Relaxed structures from a DFT study of Zn on Al's site in GaAl7N8 (Cm)

They can include metastable forms and reference structures, such as a clean host or a free molecule. Learned potentials proposed many of the starting structures, and made any amorphous part.

A periodic cell (Al27Ga4N32Zn, net moment 1 μB), relaxed in HSE06:
64
Lattice="-5.0094 -6.2314 -5.3961 5.0094 -6.2314 5.3961 -5.0098 -6.2314 5.3975" pbc="T T T"
Al -5.004 -7.841 -2.721
N -4.381 -9.356 -1.833
Al -2.481 -9.358 -1.802
N -4.573 -6.23 -1.785
Zn -2.423 -6.23 -1.814
Al -2.481 -3.102 -1.802
N -6.91 -12.461 0.003
Al -5.003 -12.462 0.005
N -6.964 -9.334 -0.011
Ga -5.016 -9.348 0.001
N -1.9 -9.347 0.007
Ga -0.013 -6.23 0.001
N -1.901 -3.113 0.007
N -1.961 -6.23 0.107
Al -7.506 -10.897 0.895
N -4.39 -10.934 0.918
Al -2.498 -10.903 0.898
N 0.613 -10.87 0.912
N -4.401 -7.768 0.935
Al -2.505 -7.802 0.925
N 0.613 -7.816 0.924
Al -2.504 -4.658 0.925
N 0.614 -4.644 0.923
N 0.614 -1.59 0.912
N -6.891 -14.112 2.644
N -6.89 -10.811 2.644
Al -5.011 -14.024 2.694
N -1.895 -14.018 2.699
Al -5.011 -10.899 2.694
N -1.895 -10.905 2.699
Al 0.006 -10.851 2.676
Al -5.008 -7.79 2.715
N -1.897 -7.803 2.717
Al 0.001 -7.783 2.704
N -1.897 -4.657 2.718
Al 0.001 -4.677 2.704
N -4.412 -15.574 3.599
Al -2.511 -15.573 3.598
N -4.392 -12.462 3.56
Al -2.491 -12.461 3.6
Al -2.511 -9.35 3.598
N -4.413 -9.35 3.599
N 0.628 -9.336 3.564
N -4.381 -6.23 3.562
Al -2.483 -6.23 3.597
N 0.59 -6.23 3.6
Al 2.495 -6.23 3.595
Al -5.003 -15.569 5.395
N -1.906 -12.462 5.406
Al -5.004 -9.354 5.396
N -1.955 -9.358 5.385
Ga -0.007 -9.344 5.397
N 3.058 -6.23 5.394
Al -0.003 -12.461 5.465
Al -2.499 -14.02 6.311
Al -2.499 -10.903 6.311
N 0.609 -10.923 6.332
Al -2.496 -7.795 6.291
N 0.62 -7.758 6.314
Al 2.512 -7.788 6.294
N -1.897 -14 8.104
N -1.898 -10.923 8.104
Al 0.001 -10.902 8.111
Ga -0.002 -12.462 10.79

A periodic cell (Al27Ga4N32Zn, charge -1), relaxed in DD-RSH-CAM:
64
Lattice="-5.0094 -6.2314 -5.3961 5.0094 -6.2314 5.3961 -5.0098 -6.2314 5.3975" pbc="T T T"
Al -5.018 -7.785 -2.69
N -4.382 -9.344 -1.838
Al -2.478 -9.344 -1.811
N -4.571 -6.23 -1.795
Zn -2.524 -6.23 -1.805
Al -2.477 -3.116 -1.811
Ga -10.014 -12.461 0.004
N -6.914 -12.462 0.005
Al -5.006 -12.461 0.005
N -6.964 -9.331 -0.013
Ga -5.012 -9.343 -0.003
N -1.902 -9.345 0.004
Ga -0.009 -6.23 0.004
N -1.902 -3.115 0.005
N -1.916 -6.23 0.126
Al -7.503 -10.892 0.911
N -4.387 -10.935 0.909
Al -2.502 -10.899 0.9
N 0.613 -10.872 0.922
N -4.399 -7.758 0.929
Al -2.496 -7.783 0.919
N 0.621 -7.827 0.929
Al -2.498 -4.676 0.918
N 0.62 -4.633 0.929
N 0.612 -1.588 0.922
N -6.859 -14.125 2.637
N -6.859 -10.798 2.637
Al -5.008 -14.023 2.696
N -1.917 -14.034 2.69
Al -5.007 -10.899 2.696
N -1.917 -10.889 2.69
Al -0.008 -10.906 2.705
Al -5.007 -7.786 2.706
N -1.897 -7.802 2.722
Al 0.002 -7.796 2.702
N -1.896 -4.658 2.721
Al 0.003 -4.665 2.704
N -4.41 -15.585 3.605
Al -2.516 -15.573 3.595
N -4.378 -12.461 3.559
Al -2.471 -12.462 3.596
Al -2.515 -9.35 3.595
N -4.409 -9.338 3.604
N 0.628 -9.347 3.559
N -4.379 -6.231 3.561
Al -2.481 -6.23 3.598
N 0.589 -6.231 3.596
Al 2.496 -6.23 3.597
Al -5.003 -15.576 5.403
N -1.923 -12.461 5.418
Al -0.008 -12.462 5.399
N -1.954 -9.36 5.384
Al -5.002 -9.347 5.402
Ga -0.002 -9.349 5.393
N 3.059 -6.231 5.396
Al -2.502 -14.018 6.312
Al -2.503 -10.905 6.312
N 0.609 -10.934 6.325
Al -2.495 -7.8 6.307
N 0.621 -7.756 6.305
Al 2.506 -7.793 6.296
N -1.898 -13.998 8.108
N -1.897 -10.925 8.107
Al 0.002 -10.906 8.103

A periodic cell (Al27Ga4N32Zn, net moment 1 μB), relaxed in DD-RSH-CAM:
64
Lattice="-5.0094 -6.2314 -5.3961 5.0094 -6.2314 5.3961 -5.0098 -6.2314 5.3975" pbc="T T T"
Al -5.024 -7.853 -2.733
N -4.383 -9.351 -1.836
Al -2.482 -9.357 -1.808
N -4.648 -6.231 -1.794
Zn -2.333 -6.23 -1.811
Al -2.483 -3.103 -1.808
N -6.913 -12.461 0.004
Al -5.004 -12.462 0.004
N -6.963 -9.332 -0.015
Ga -5.015 -9.346 -0.002
N -1.901 -9.345 0.003
Ga -0.005 -6.23 0.017
N -1.902 -3.116 0.003
N -1.94 -6.231 0.121
Al -7.506 -10.892 0.895
N -4.388 -10.934 0.91
Al -2.502 -10.902 0.893
N 0.613 -10.87 0.912
N -4.402 -7.764 0.933
Al -2.502 -7.795 0.925
N 0.617 -7.823 0.927
Al -2.501 -4.667 0.925
N 0.618 -4.638 0.927
N 0.614 -1.59 0.912
N -6.878 -14.125 2.635
N -6.878 -10.798 2.635
Al -5.003 -14.034 2.685
N -1.907 -14.022 2.696
Al -5.003 -10.889 2.685
N -1.907 -10.901 2.696
Al -0.015 -10.84 2.664
Al -5.007 -7.788 2.713
N -1.895 -7.803 2.719
Al 0.003 -7.785 2.704
N -1.896 -4.658 2.72
Al 0.002 -4.674 2.703
N -4.412 -15.579 3.6
Al -2.516 -15.577 3.597
N -4.406 -12.462 3.557
Al -2.502 -12.462 3.597
N -4.413 -9.345 3.601
Al -2.516 -9.347 3.597
N 0.626 -9.341 3.56
N -4.381 -6.23 3.561
Al -2.484 -6.231 3.597
N 0.589 -6.229 3.596
Al 2.495 -6.231 3.595
Al -5.003 -15.57 5.395
N -1.914 -12.462 5.407
Al -5.004 -9.354 5.396
N -1.954 -9.361 5.38
Ga -0.006 -9.346 5.394
N 3.058 -6.23 5.394
Al -0.016 -12.461 5.476
Al -2.504 -14.024 6.312
Al -2.503 -10.9 6.312
N 0.609 -10.927 6.329
Al -2.495 -7.8 6.29
N 0.622 -7.759 6.306
Al 2.508 -7.79 6.289
N -1.897 -13.999 8.105
N -1.897 -10.925 8.105
Al 0.001 -10.904 8.109
Ga -0.001 -12.462 10.789

A periodic cell (Al27Ga4N32Zn, charge +1, net moment 2 μB), relaxed in DD-RSH-CAM:
64
Lattice="-5.0094 -6.2314 -5.3961 5.0094 -6.2314 5.3961 -5.0098 -6.2314 5.3975" pbc="T T T"
Al -5.028 -7.844 -2.736
Al -2.514 -9.374 -1.772
N -4.39 -9.346 -1.834
N -4.587 -6.23 -1.808
Zn -2.425 -6.23 -1.708
N -6.963 -9.336 -0.007
Ga -5.016 -9.344 0.004
N -1.904 -9.341 0.006
Ga 0.009 -6.23 0.031
N -1.904 -3.119 0.006
N -1.929 -6.23 0.139
Al -7.529 -10.903 0.848
N -4.387 -10.935 0.91
Al -2.498 -10.906 0.894
N 0.607 -10.87 0.906
N -4.396 -7.765 0.932
Al -2.502 -7.802 0.943
N 0.619 -7.824 0.93
Al -2.502 -4.658 0.943
N 0.619 -4.636 0.93
N 0.608 -1.59 0.906
N -6.868 -14.114 2.614
N -6.869 -10.809 2.615
Al -4.949 -14.015 2.688
N -1.908 -14.022 2.697
Al -4.949 -10.908 2.687
N -1.908 -10.901 2.697
Al -0.018 -10.848 2.66
Al -5.002 -7.789 2.71
N -1.896 -7.806 2.726
Al 0 -7.784 2.704
N -1.897 -4.655 2.726
Al 0 -4.676 2.704
N -4.418 -15.571 3.596
Al -2.512 -15.574 3.598
N -4.393 -12.461 3.571
Al -2.485 -12.462 3.603
N -4.418 -9.352 3.597
Al -2.512 -9.349 3.599
N 0.619 -9.345 3.562
Al 2.496 -9.317 3.624
N -4.383 -6.23 3.558
Al -2.485 -6.23 3.588
N 0.594 -6.23 3.595
Al 2.491 -6.23 3.598
Al -5.005 -15.564 5.395
N -1.903 -12.462 5.408
Al -5.005 -9.359 5.395
N -1.954 -9.356 5.389
Ga -0.007 -9.348 5.4
N -1.903 -6.23 5.391
Al 0.008 -6.23 5.394
N 3.057 -6.23 5.39
Al -0.005 -12.462 5.473
Al -2.52 -7.789 6.244
Al -2.504 -14.024 6.309
Al -2.504 -10.899 6.309
N 0.613 -10.926 6.328
N 0.622 -7.756 6.306
Al 2.511 -7.786 6.29
N -1.895 -14.018 8.104
N -1.895 -10.905 8.104
Al 0.007 -10.903 8.106
Ga -0.009 -12.462 10.782
